Relaxed structures from a DFT study of an O vacancy holding one H in amorphous In-Ga-Zn oxide (In:Ga:Zn = 1:4:1)

They can include metastable forms and reference structures, such as a clean host or a free molecule. Learned potentials proposed many of the starting structures, and made any amorphous part.

A periodic cell (Ga48HIn12O101Zn12, charge -1), relaxed in HSE06:
174
Lattice="12.9534 0 0 0 12.9534 0 0 0 12.9534" pbc="T T T"
O 12.164 5.115 0.003
O 4.746 5.406 0.113
O 3.663 12.039 0.053
Ga 0.266 10.1 0.4
O 1.712 8.98 0.474
O 8.838 9.087 0.5
O 9.926 6.511 0.68
O 2.684 3.434 0.897
Ga 2.881 5.376 1.127
Zn 10.594 8.269 1.31
O 7.382 6.359 1.351
Zn 7.357 9.94 1.484
O 1.27 0.231 1.568
In 7.217 1.787 1.637
O 10.178 3.612 1.628
O 5.882 3.349 1.703
Zn 5.521 6.777 1.678
Ga 9.677 12.4 1.653
In 12.34 4.608 1.948
In 2.876 11.916 1.944
O 9.148 1.197 1.955
O 3.671 6.809 2.031
O 11.366 0.058 2.145
O 12.688 2.597 2.203
Zn 2.785 8.545 2.154
O 0.565 10.751 2.151
O 1.361 5.312 2.283
Ga 10.882 1.977 2.446
In 1.845 2.111 2.395
O 8.273 11.469 2.373
In 9.147 5.387 2.512
O 3.696 10.207 2.536
O 3.578 0.777 2.806
O 6.345 8.849 2.795
O 11.179 8.89 2.977
Ga 12.883 12.374 2.969
O 11.108 5.589 3.283
O 6.553 0.774 3.39
Zn 6.045 4.368 3.366
O 1.466 8.01 3.454
O 8.877 7.257 3.586
O 7.938 4.079 3.831
In 0.046 9.404 3.803
Ga 4.889 1.423 3.875
Ga 1.38 6.221 3.916
Ga 7.121 7.595 3.908
Zn 4.952 9.821 3.929
Ga 7.659 12.285 3.909
O 5.806 6.259 3.982
O 1.017 0.454 4.081
O 1.689 3.071 4.247
O 4.682 3.222 4.189
O 11.109 1.988 4.295
Ga 10.06 8.442 4.356
O 12.196 11.34 4.434
Zn 0.073 2.072 4.773
O 3.003 5.63 4.848
Ga 12.074 6.044 4.815
O 6.562 11.107 4.817
Ga 3.135 3.799 5.029
O 9.107 12.711 4.96
O 9.251 9.925 5.062
Zn 2.55 12.813 5.142
O 4.049 8.446 5.165
Ga 4.48 6.673 5.295
O 3.578 11.114 5.308
O 11.381 7.749 5.484
O 4.369 0.801 5.579
Ga 10.112 1.227 5.589
Ga 7.97 3.778 5.662
O 7.227 8.131 5.681
O 1.035 9.761 5.72
H 1.37 7.228 6.011
Ga 2.85 9.548 6.064
Ga 7.546 9.915 6.061
Ga 0.07 11.323 6.094
Ga 10.013 11.368 6.095
O 11.431 5.007 6.207
O 9.138 2.502 6.444
O 8.371 5.413 6.408
In 5.225 11.894 6.385
O 6.575 2.904 6.548
O 12.704 2.171 6.72
O 3.461 3.228 6.745
O 1.306 12.547 6.657
O 10.857 0.056 6.828
Ga 4.987 2.05 6.916
O 5.268 6.063 6.885
O 11.544 10.576 6.923
O 5.941 10.061 7.085
Ga 12.326 3.855 7.339
Ga 1.396 6.418 7.319
In 7.108 6.838 7.333
O 8.654 10.845 7.304
In 11.722 8.652 7.44
O 6.378 0.397 7.455
O 1.059 4.58 7.548
In 10.007 5.702 7.641
Ga 0.63 0.871 7.762
O 2.892 9.394 7.915
In 7.865 1.764 8.033
O 2.986 6.458 8.114
Ga 2.348 3.415 8.249
O 10.067 7.718 8.198
O 0.076 7.318 8.279
O 4.263 11.953 8.258
Ga 4.503 5.457 8.574
O 4.451 1.658 8.666
O 11.232 4.42 8.721
Ga 10.947 0.191 8.787
O 7.246 8.411 8.767
O 9.081 0.179 8.939
O 1.434 1.996 8.924
Ga 6.141 9.868 8.866
O 12.764 12.599 8.87
O 5.972 4.229 8.99
O 8.301 6.1 9.039
Ga 3.262 10.729 9.077
Ga 8.559 11.364 9.074
Ga 5.532 0.063 9.194
O 8.593 3.293 9.291
Zn 3.43 7.939 9.261
O 11.402 1.878 9.494
O 3.485 4.11 9.462
Ga 8.863 7.98 9.636
O 6.795 11.454 9.586
O 12.413 9.602 9.691
Ga 4.975 2.925 9.883
Ga 10.325 3.297 9.895
Ga 7.519 4.688 9.89
O 4.884 6.724 9.886
O 6.624 1.541 10.024
Ga 0.197 7.969 10.006
O 4.704 9.649 10.057
O 9.105 9.881 10.104
Ga 12.917 11.293 10.244
O 2.052 11.465 10.209
O 10.979 11.935 10.439
O 1.936 8.206 10.513
Zn 0.229 2.104 10.561
O 4.707 12.679 10.86
O 12.428 6.577 10.975
O 1.241 3.699 11.243
O 10.059 4.42 11.344
O 9.504 7.38 11.299
Ga 2.929 12.607 11.371
O 6.751 5.066 11.509
Ga 7.554 1.446 11.579
O 9.383 1.57 11.592
Ga 5.423 6.452 11.609
Ga 10.67 0.281 11.721
O 2.038 1.2 11.731
O 4.596 2.914 11.714
Ga 0.596 5.306 11.808
O 6.752 7.826 11.848
Ga 5.493 9.209 11.768
In 10.064 10.072 11.889
Ga 10.792 6.051 11.95
O 12.087 1.362 12.07
Ga 2.739 2.913 12.076
O 0.284 11.476 12.117
Ga 2.465 7.886 12.215
O 4.272 7.996 12.354
O 2.07 6.11 12.535
Ga 5.457 12.171 12.485
O 7.532 2.917 12.734
Zn 9.561 3.242 12.801
O 6.153 10.516 12.832
Zn 0.466 0.354 12.86
O 6.75 0.413 12.94
Ga 5.877 3.924 12.853
Ga 8.274 7.344 12.9
O 11.66 9.236 12.914
O 9.925 11.94 12.865

A periodic cell (Ga48HIn12O101Zn12, charge +1), relaxed in r2SCAN:
174
Lattice="12.9534 0 0 0 12.9534 0 0 0 12.9534" pbc="T T T"
Zn 9.528 3.269 0.03
Ga 8.219 7.346 0.031
O 11.606 9.28 0.02
O 3.637 11.935 0.035
O 12.234 5.23 0.106
O 4.722 5.496 0.15
Ga 0.245 10.106 0.384
O 1.575 8.841 0.468
O 8.798 9.101 0.536
O 2.702 3.399 0.822
O 9.937 6.52 0.836
Ga 2.928 5.296 0.868
O 7.34 6.401 1.405
Zn 10.545 8.319 1.371
Zn 3.33 8.857 1.438
Zn 7.342 10.009 1.48
O 1.268 0.296 1.574
In 7.19 1.783 1.646
O 5.867 3.395 1.732
Ga 9.681 12.486 1.668
O 10.291 3.716 1.76
Zn 5.52 6.779 1.773
O 9.195 1.318 1.876
In 12.463 4.685 2.049
O 3.583 6.939 2.048
In 2.906 12.023 1.956
O 11.395 0.118 2.138
O 0.641 10.809 2.107
O 12.751 2.652 2.217
O 1.549 5.316 2.2
In 1.882 2.178 2.431
O 8.263 11.543 2.36
Ga 10.951 2.027 2.485
O 3.738 10.29 2.54
O 3.644 0.884 2.745
In 9.362 5.402 2.711
O 6.332 8.873 2.777
O 11.213 8.879 3.042
Ga 12.943 12.496 2.96
O 6.578 0.811 3.428
Zn 6.128 4.388 3.403
Ga 2.37 6.431 3.362
O 11.45 5.644 3.57
O 8.941 7.261 3.623
In 0.072 9.547 3.69
Ga 4.915 1.475 3.901
O 8.013 4.126 3.896
O 5.819 6.3 3.95
Ga 7.169 7.615 3.86
O 1.167 7.724 3.858
Zn 4.988 9.865 3.945
Ga 7.661 12.297 3.929
O 1.105 0.565 4.089
O 4.724 3.273 4.224
O 11.173 1.99 4.332
O 1.68 3.212 4.277
Ga 10.113 8.43 4.448
O 12.268 11.439 4.395
O 3.183 5.686 4.83
H 1.125 7.656 4.83
O 6.561 11.108 4.823
Zn 0.122 2.143 4.86
O 9.122 12.725 4.952
Ga 3.172 3.832 5.071
O 3.99 8.44 5.078
O 9.225 9.919 5.058
Zn 2.576 12.85 5.169
Ga 12.164 6.037 5.266
O 3.625 11.148 5.253
Ga 4.625 6.75 5.406
O 4.361 0.84 5.59
Ga 10.146 1.233 5.611
O 1.079 9.73 5.603
Ga 8.025 3.795 5.73
O 11.284 7.693 5.668
O 7.164 8.115 5.659
Ga 2.894 9.616 6.03
Ga 7.525 9.894 6.067
Ga 0.091 11.283 6.075
Ga 9.975 11.372 6.106
O 11.323 4.796 6.375
In 5.24 11.915 6.405
O 9.175 2.494 6.494
O 8.424 5.422 6.491
O 6.601 2.928 6.582
O 1.361 12.455 6.664
O 12.693 2.048 6.784
O 3.478 3.29 6.792
O 11.538 10.548 6.826
O 10.812 0.024 6.856
Ga 5.006 2.082 6.938
O 5.323 6.109 6.968
Ga 1.133 6.143 7.053
O 5.907 10.035 7.087
O 8.639 10.806 7.331
In 7.186 6.857 7.378
O 6.361 0.415 7.472
Ga 12.211 3.655 7.559
In 11.615 8.688 7.566
O 2.852 6.388 7.718
Ga 0.66 0.753 7.791
O 0.937 4.405 7.769
In 10.005 5.618 7.851
O 2.88 9.404 7.859
In 7.883 1.746 8.061
O 0.114 7.321 8.152
Ga 2.322 3.305 8.305
O 4.229 11.953 8.26
O 10.04 7.67 8.363
Ga 4.38 5.443 8.519
O 4.421 1.68 8.675
Ga 10.926 0.136 8.789
O 7.198 8.395 8.838
O 12.723 12.477 8.834
Ga 6.093 9.856 8.881
O 9.059 0.148 8.999
O 1.486 1.831 8.983
O 5.908 4.277 8.995
O 11.215 4.348 8.964
Zn 3.152 7.816 8.994
Ga 3.268 10.688 9.089
Ga 8.511 11.337 9.105
Ga 5.493 0.073 9.208
O 8.259 6.095 9.151
O 8.586 3.296 9.329
O 11.392 1.825 9.478
O 3.421 4.117 9.489
O 6.743 11.455 9.594
O 12.324 9.539 9.668
Ga 8.801 7.959 9.758
Ga 4.954 2.947 9.894
Ga 7.471 4.646 9.904
O 4.569 6.719 9.918
Ga 0.11 7.873 9.922
O 6.602 1.566 10.033
Ga 10.267 3.176 10.105
O 4.66 9.653 10.077
O 9.041 9.862 10.161
Ga 12.893 11.229 10.243
O 2.014 11.393 10.197
O 1.851 8.219 10.387
Zn 0.198 2.043 10.537
O 10.966 11.894 10.485
O 12.351 6.521 10.937
O 4.662 12.711 10.869
O 1.18 3.631 11.227
O 9.42 7.329 11.428
Ga 2.881 12.536 11.367
O 9.409 1.658 11.537
O 10.05 4.392 11.512
O 6.671 5.045 11.516
Ga 5.393 6.42 11.522
Ga 7.561 1.482 11.576
Ga 10.65 0.299 11.718
O 2.007 1.137 11.735
O 4.582 2.944 11.729
Ga 0.535 5.249 11.744
Ga 5.421 9.246 11.775
O 6.614 7.811 11.87
In 10.029 10.13 11.924
Ga 2.707 2.839 12.015
O 12.064 1.379 12.084
Ga 10.764 6.039 12.077
Ga 2.346 7.878 12.07
O 0.293 11.475 12.111
O 2.089 6.072 12.348
Ga 5.446 12.185 12.47
O 4.08 8.266 12.577
O 7.534 2.939 12.763
O 6.154 10.533 12.834
Zn 0.438 0.362 12.871
O 6.744 0.434 12.929
Ga 5.856 3.931 12.884
O 9.864 12.01 12.878

A periodic cell (Ga48HIn12O101Zn12, charge +1), relaxed in HSE06:
174
Lattice="12.9534 0 0 0 12.9534 0 0 0 12.9534" pbc="T T T"
Zn 9.527 3.26 0.039
Ga 8.206 7.347 0.038
O 11.577 9.287 0.012
O 3.658 11.968 0.029
O 12.236 5.253 0.128
O 4.713 5.493 0.144
Ga 0.219 10.102 0.374
O 1.543 8.838 0.457
O 8.787 9.101 0.532
O 2.696 3.399 0.827
O 9.922 6.514 0.848
Ga 2.922 5.297 0.871
O 7.312 6.438 1.407
Zn 10.537 8.319 1.371
Zn 3.282 8.878 1.442
Zn 7.341 10.02 1.486
O 1.279 0.287 1.572
In 7.187 1.769 1.626
O 5.891 3.392 1.725
Ga 9.685 12.504 1.665
O 10.294 3.716 1.775
Zn 5.497 6.804 1.762
O 9.191 1.329 1.867
In 2.94 12.059 1.941
O 3.565 6.949 2.047
In 12.478 4.679 2.053
O 0.596 10.802 2.091
O 11.389 0.131 2.16
O 12.755 2.657 2.236
O 1.555 5.311 2.211
In 1.878 2.17 2.429
O 8.274 11.559 2.362
Ga 10.952 2.033 2.501
O 3.703 10.313 2.545
O 3.651 0.901 2.743
In 9.403 5.398 2.746
O 6.335 8.894 2.797
Ga 12.945 12.487 2.952
O 11.221 8.851 3.051
O 6.581 0.809 3.409
Zn 6.153 4.389 3.399
Ga 2.365 6.435 3.367
O 11.471 5.633 3.573
O 8.94 7.253 3.628
In 0.069 9.55 3.676
Ga 4.927 1.477 3.899
O 8.032 4.151 3.919
O 5.818 6.306 3.949
Ga 7.169 7.615 3.855
O 1.169 7.735 3.855
Zn 4.968 9.869 3.942
Ga 7.669 12.304 3.932
O 1.113 0.546 4.079
O 4.746 3.272 4.226
O 11.168 1.989 4.343
O 1.703 3.187 4.27
O 12.279 11.428 4.387
Ga 10.108 8.43 4.45
O 3.191 5.68 4.821
H 1.125 7.677 4.823
O 6.572 11.123 4.833
Zn 0.129 2.123 4.854
O 9.125 12.722 4.963
Ga 3.187 3.827 5.056
O 3.989 8.438 5.086
O 9.232 9.923 5.057
Zn 2.582 12.847 5.186
Ga 12.162 6.051 5.271
O 3.638 11.146 5.272
Ga 4.626 6.748 5.402
O 4.38 0.835 5.583
Ga 10.146 1.225 5.619
O 1.092 9.733 5.584
Ga 8.028 3.793 5.746
O 11.262 7.69 5.68
O 7.186 8.115 5.659
Ga 2.898 9.615 6.034
Ga 7.534 9.898 6.061
Ga 0.096 11.272 6.063
Ga 9.98 11.367 6.113
O 11.319 4.814 6.376
In 5.253 11.911 6.41
O 9.162 2.477 6.496
O 8.418 5.416 6.515
O 6.604 2.927 6.596
O 1.34 12.462 6.659
O 12.689 2.053 6.782
O 3.471 3.271 6.775
O 11.548 10.533 6.814
O 10.817 0.016 6.86
Ga 5.008 2.078 6.933
O 5.319 6.136 6.977
Ga 1.127 6.145 7.057
O 5.927 10.04 7.088
O 8.657 10.787 7.336
In 7.186 6.863 7.373
O 6.368 0.414 7.47
Ga 12.205 3.663 7.543
In 11.611 8.685 7.569
O 2.846 6.384 7.714
Ga 0.646 0.755 7.791
O 0.929 4.405 7.761
In 10.004 5.628 7.848
O 2.891 9.41 7.862
In 7.881 1.742 8.065
O 0.111 7.327 8.152
Ga 2.316 3.305 8.283
O 4.246 11.948 8.258
O 10.062 7.659 8.389
Ga 4.374 5.453 8.522
O 4.432 1.678 8.667
Ga 10.924 0.142 8.794
O 7.211 8.39 8.834
O 12.722 12.486 8.844
O 11.188 4.333 8.938
Ga 6.109 9.852 8.879
O 9.058 0.142 8.983
O 1.478 1.839 8.969
O 5.894 4.285 8.999
Zn 3.127 7.812 8.991
O 8.256 6.091 9.143
Ga 3.285 10.69 9.092
Ga 8.524 11.33 9.104
Ga 5.506 0.072 9.2
O 8.571 3.283 9.35
O 11.384 1.823 9.494
O 3.417 4.111 9.463
O 6.758 11.449 9.584
O 12.336 9.536 9.656
Ga 8.806 7.951 9.764
Ga 4.943 2.95 9.884
Ga 7.462 4.647 9.89
O 4.549 6.713 9.928
Ga 0.097 7.864 9.924
O 6.6 1.563 10.031
Ga 10.26 3.177 10.103
O 4.677 9.655 10.073
O 9.047 9.857 10.173
Ga 12.885 11.224 10.234
O 2.034 11.396 10.198
O 1.835 8.194 10.394
Zn 0.2 2.049 10.54
O 10.955 11.898 10.475
O 12.341 6.516 10.947
O 4.679 12.701 10.857
O 1.177 3.639 11.245
O 9.393 7.3 11.437
Ga 2.902 12.545 11.352
O 9.408 1.646 11.541
O 10.085 4.372 11.526
O 6.664 5.032 11.508
Ga 5.395 6.403 11.514
Ga 7.566 1.488 11.565
Ga 10.658 0.3 11.71
O 2.024 1.136 11.729
O 4.57 2.955 11.719
Ga 0.527 5.254 11.76
Ga 5.408 9.24 11.777
O 6.588 7.804 11.874
In 10 10.141 11.943
Ga 2.701 2.841 12.022
O 12.079 1.358 12.084
Ga 10.752 6.032 12.093
Ga 2.338 7.877 12.075
O 0.286 11.458 12.093
O 2.078 6.076 12.364
Ga 5.462 12.184 12.454
O 4.053 8.303 12.592
O 7.53 2.935 12.756
O 6.15 10.531 12.825
Zn 0.461 0.337 12.855
O 6.75 0.436 12.915
Ga 5.852 3.927 12.88
O 9.885 12.014 12.883

A periodic cell (Ga48HIn12O101Zn12, charge +1), relaxed in r2SCAN:
174
Lattice="12.9534 0 0 0 12.9534 0 0 0 12.9534" pbc="T T T"
Zn 0.368 0.417 -0.001
O 6.691 0.421 0.032
O 12.211 5.304 0.008
Ga 8.133 7.289 0.117
O 11.599 9.124 0.079
O 3.62 11.918 0.073
O 4.677 5.485 0.276
O 1.599 8.924 0.336
Ga 0.169 10.084 0.419
O 8.742 9.013 0.62
O 9.819 6.446 0.701
O 2.662 3.385 0.819
Ga 2.852 5.294 0.938
O 7.269 6.264 1.447
Zn 10.534 8.159 1.433
Zn 3.262 8.779 1.425
Zn 7.283 9.943 1.545
O 1.236 0.19 1.616
O 10.236 3.588 1.587
Ga 9.683 12.338 1.617
In 7.253 1.791 1.653
O 5.886 3.355 1.771
O 9.184 1.149 1.949
In 12.394 4.542 1.87
Zn 5.434 6.711 1.942
In 2.873 11.938 1.995
O 12.727 2.531 2.094
O 11.393 12.943 2.106
O 1.469 5.21 2.246
O 3.43 6.919 2.16
O 0.557 10.667 2.198
Ga 10.91 1.924 2.41
In 1.88 2.102 2.369
O 8.267 11.444 2.372
In 9.202 5.33 2.544
O 3.679 10.19 2.563
O 3.615 0.801 2.775
O 6.248 8.784 2.809
Ga 12.869 12.329 3.024
O 11.146 8.843 3.067
O 11.269 5.673 3.162
O 6.598 0.783 3.416
Zn 6.118 4.346 3.459
Ga 2.162 6.4 3.463
O 8.843 7.254 3.516
In 0.036 9.351 3.791
Ga 4.926 1.417 3.877
O 8.015 4.103 3.892
Ga 7.712 12.295 3.915
O 5.751 6.253 4.035
O 0.654 7.312 3.959
Ga 7.1 7.568 3.954
Zn 4.946 9.802 3.981
O 1.054 0.354 4.147
O 1.702 3.058 4.23
O 4.713 3.214 4.202
O 11.18 1.961 4.257
Ga 9.97 8.413 4.416
O 12.103 11.333 4.515
Ga 12.145 6.295 4.646
Zn 0.122 2.019 4.78
O 6.639 11.109 4.842
O 3.072 5.621 4.919
Ga 3.159 3.74 5.04
O 9.282 9.987 5.035
O 9.17 12.733 4.955
O 4.026 8.355 5.173
Zn 2.614 12.762 5.181
O 3.716 11.073 5.282
O 1.186 9.788 5.491
O 4.396 0.796 5.585
Ga 10.164 1.262 5.589
Ga 4.556 6.642 5.616
O 11.087 7.519 5.571
Ga 8.117 3.861 5.745
O 7.317 8.158 5.702
O 11.893 4.968 5.896
Ga 10.228 11.403 5.942
Ga 2.926 9.552 6.061
Ga 7.669 9.953 6.092
Ga 0.163 11.235 6.107
O 8.678 5.47 6.437
In 5.312 11.917 6.398
O 9.245 2.541 6.486
O 6.659 2.964 6.562
O 12.852 2.132 6.713
O 1.424 12.414 6.73
O 10.951 0.086 6.807
O 3.546 3.241 6.755
Ga 5.066 2.063 6.927
Ga 1.566 6.266 6.862
O 11.637 10.499 6.9
O 5.612 5.972 6.964
O 6.114 10.131 7.149
In 10.533 6.158 7.196
Ga 12.482 3.855 7.252
In 7.423 6.87 7.399
H 12.899 7.796 7.417
O 8.947 10.759 7.4
O 6.378 0.457 7.487
O 1.195 4.541 7.648
O 3.276 6.482 7.614
Ga 0.748 0.819 7.76
O 2.859 9.427 7.903
In 7.884 1.85 8.049
O 9.564 7.82 8.109
O 12.273 7.678 8.166
Ga 2.442 3.328 8.291
O 4.317 11.902 8.286
O 11.255 4.61 8.439
In 10.765 9.461 8.386
Ga 4.619 5.441 8.569
Ga 10.966 0.345 8.743
O 4.426 1.681 8.675
O 9.082 0.294 8.881
Ga 6.116 9.93 8.946
O 12.783 12.667 8.912
O 1.537 1.905 8.976
Zn 3.345 7.856 9.017
O 7.023 8.362 9.001
O 6 4.189 9.054
Ga 3.239 10.739 9.116
Ga 8.568 11.499 9.087
Ga 5.503 0.102 9.235
O 8.206 6.073 9.256
O 11.42 2.067 9.375
O 8.601 3.262 9.424
O 3.511 4.162 9.479
Ga 10.384 3.564 9.68
O 6.831 11.506 9.657
Ga 8.601 7.822 9.802
Ga 4.97 2.919 9.935
Ga 0.032 7.973 9.877
Ga 7.506 4.625 10.016
O 4.607 6.695 10.006
O 12.234 9.664 9.979
O 9.24 9.892 10
O 6.577 1.554 10.07
O 4.642 9.681 10.107
O 1.814 8.093 10.253
O 1.989 11.411 10.259
Ga 12.866 11.414 10.326
O 10.912 12.02 10.304
Zn 0.171 2.065 10.492
O 12.348 6.536 10.819
O 4.652 12.681 10.892
O 1.17 3.653 11.201
O 10.138 4.457 11.306
O 9.5 7.525 11.4
Ga 2.873 12.561 11.425
Ga 7.513 1.443 11.621
O 6.64 5.06 11.603
Ga 10.608 0.201 11.72
O 9.328 1.476 11.709
Ga 0.542 5.289 11.674
Ga 5.34 6.42 11.652
O 1.979 1.147 11.78
O 4.563 2.951 11.761
Ga 5.404 9.221 11.795
O 6.625 7.793 11.943
O 12.032 1.318 11.994
Ga 2.687 2.853 12.008
Ga 10.759 6.094 11.976
Ga 2.315 7.874 11.98
In 9.972 9.855 11.965
O 0.177 11.51 12.195
O 2.059 6.089 12.38
O 4.066 8.173 12.53
Ga 5.422 12.164 12.516
Zn 9.62 3.193 12.723
O 7.532 2.943 12.755
O 9.929 11.799 12.839
Ga 5.848 3.922 12.943
O 6.126 10.499 12.867

A periodic cell (Ga48HIn12O101Zn12, charge +1), relaxed in HSE06:
174
Lattice="12.9534 0 0 0 12.9534 0 0 0 12.9534" pbc="T T T"
O 6.704 0.414 0.009
O 12.212 5.29 0.015
Ga 8.15 7.293 0.107
O 11.579 9.152 0.065
O 3.641 11.94 0.056
O 4.683 5.481 0.274
O 1.566 8.904 0.356
Ga 0.161 10.086 0.412
O 8.742 9.024 0.604
O 9.84 6.459 0.718
O 2.661 3.389 0.818
Ga 2.856 5.298 0.939
O 7.286 6.289 1.444
Zn 10.541 8.184 1.434
Zn 3.234 8.798 1.44
Zn 7.29 9.962 1.536
O 1.255 0.197 1.609
In 7.251 1.763 1.63
O 10.24 3.6 1.601
Ga 9.698 12.358 1.63
O 5.904 3.337 1.76
O 9.188 1.165 1.942
In 12.405 4.554 1.879
Zn 5.442 6.726 1.913
In 2.911 11.984 1.969
O 11.399 0.007 2.129
O 12.733 2.553 2.12
O 1.478 5.215 2.244
O 3.431 6.928 2.159
O 0.54 10.67 2.182
Ga 10.916 1.94 2.424
In 1.881 2.108 2.367
O 8.283 11.458 2.377
In 9.24 5.344 2.562
O 3.663 10.228 2.558
O 3.633 0.829 2.756
O 6.26 8.804 2.814
Ga 12.886 12.331 3.019
O 11.165 8.835 3.081
O 11.297 5.667 3.185
O 6.601 0.774 3.399
Zn 6.15 4.33 3.441
Ga 2.164 6.403 3.461
O 8.864 7.264 3.523
In 0.057 9.362 3.775
Ga 4.937 1.416 3.874
O 8.038 4.133 3.905
O 0.659 7.324 3.94
Ga 7.124 7.584 3.934
Ga 7.716 12.294 3.92
O 5.783 6.259 4.003
Zn 4.929 9.809 3.971
O 1.077 0.363 4.129
O 1.73 3.056 4.223
O 4.746 3.209 4.214
O 11.18 1.957 4.267
Ga 9.991 8.421 4.426
O 12.15 11.318 4.497
Ga 12.168 6.303 4.674
Zn 0.136 2.018 4.773
O 3.116 5.616 4.884
O 6.643 11.118 4.852
Ga 3.183 3.739 5.031
O 9.166 12.728 4.968
O 9.279 9.98 5.054
O 4.022 8.356 5.162
Zn 2.611 12.755 5.202
O 3.716 11.068 5.302
Ga 4.598 6.645 5.525
O 1.185 9.762 5.504
O 4.41 0.789 5.578
Ga 10.168 1.254 5.592
O 11.079 7.508 5.586
O 7.306 8.147 5.698
Ga 8.116 3.858 5.751
O 11.852 4.958 5.897
Ga 10.183 11.404 5.995
Ga 2.927 9.543 6.069
Ga 7.656 9.941 6.09
Ga 0.154 11.207 6.103
In 5.316 11.912 6.402
O 9.229 2.525 6.477
O 8.639 5.471 6.458
O 6.66 2.963 6.575
O 12.822 2.121 6.706
O 3.536 3.226 6.747
O 1.389 12.411 6.721
O 10.926 0.081 6.825
Ga 1.535 6.231 6.846
Ga 5.065 2.061 6.922
O 11.617 10.498 6.899
O 5.536 6.033 6.973
O 6.115 10.131 7.149
Ga 12.447 3.844 7.245
In 10.5 6.14 7.181
In 7.373 6.865 7.4
H 12.914 7.83 7.427
O 8.937 10.744 7.415
O 6.386 0.451 7.48
O 1.159 4.507 7.642
O 3.174 6.438 7.712
Ga 0.718 0.812 7.752
O 2.874 9.425 7.908
In 7.886 1.837 8.042
O 9.606 7.796 8.15
O 12.311 7.681 8.178
Ga 2.42 3.319 8.277
O 4.335 11.891 8.286
O 11.219 4.604 8.426
In 10.784 9.441 8.39
Ga 4.558 5.443 8.585
O 4.438 1.67 8.664
Ga 10.955 0.35 8.76
O 9.075 0.286 8.884
Ga 6.123 9.931 8.944
O 12.768 12.667 8.915
O 1.524 1.892 8.956
O 5.958 4.202 9.042
Zn 3.301 7.845 9.038
O 7.051 8.377 8.985
Ga 3.256 10.732 9.119
Ga 8.58 11.488 9.1
Ga 5.517 0.101 9.223
O 8.157 6.074 9.237
O 11.406 2.073 9.381
O 8.585 3.265 9.411
O 3.486 4.124 9.483
Ga 10.366 3.566 9.682
O 6.843 11.499 9.653
Ga 8.608 7.801 9.797
Ga 4.955 2.912 9.923
Ga 0.032 7.977 9.895
Ga 7.474 4.616 9.984
O 4.591 6.689 10.028
O 12.245 9.672 9.961
O 9.264 9.89 10.013
O 6.578 1.56 10.064
O 4.66 9.682 10.109
O 2.007 11.424 10.246
O 1.802 8.119 10.292
Ga 12.865 11.415 10.32
O 10.909 12.031 10.314
Zn 0.168 2.074 10.485
O 12.347 6.546 10.843
O 4.669 12.68 10.877
O 1.167 3.657 11.21
O 10.147 4.451 11.31
O 9.457 7.483 11.413
Ga 2.895 12.571 11.403
Ga 7.522 1.448 11.605
O 6.634 5.03 11.588
Ga 5.357 6.395 11.647
Ga 10.616 0.213 11.727
O 9.333 1.48 11.709
Ga 0.54 5.29 11.685
O 2.002 1.149 11.772
O 4.558 2.951 11.753
Ga 5.395 9.208 11.799
O 12.049 1.307 11.994
Ga 2.685 2.86 12.008
Ga 10.757 6.084 11.991
O 6.605 7.78 11.957
Ga 2.311 7.875 12.007
In 9.954 9.886 11.977
O 0.192 11.499 12.179
O 2.056 6.089 12.388
Ga 5.44 12.158 12.489
O 4.046 8.21 12.559
Zn 9.611 3.199 12.735
O 7.529 2.93 12.753
O 6.13 10.497 12.85
Zn 0.402 0.4 12.928
Ga 5.844 3.902 12.935
O 9.944 11.816 12.854
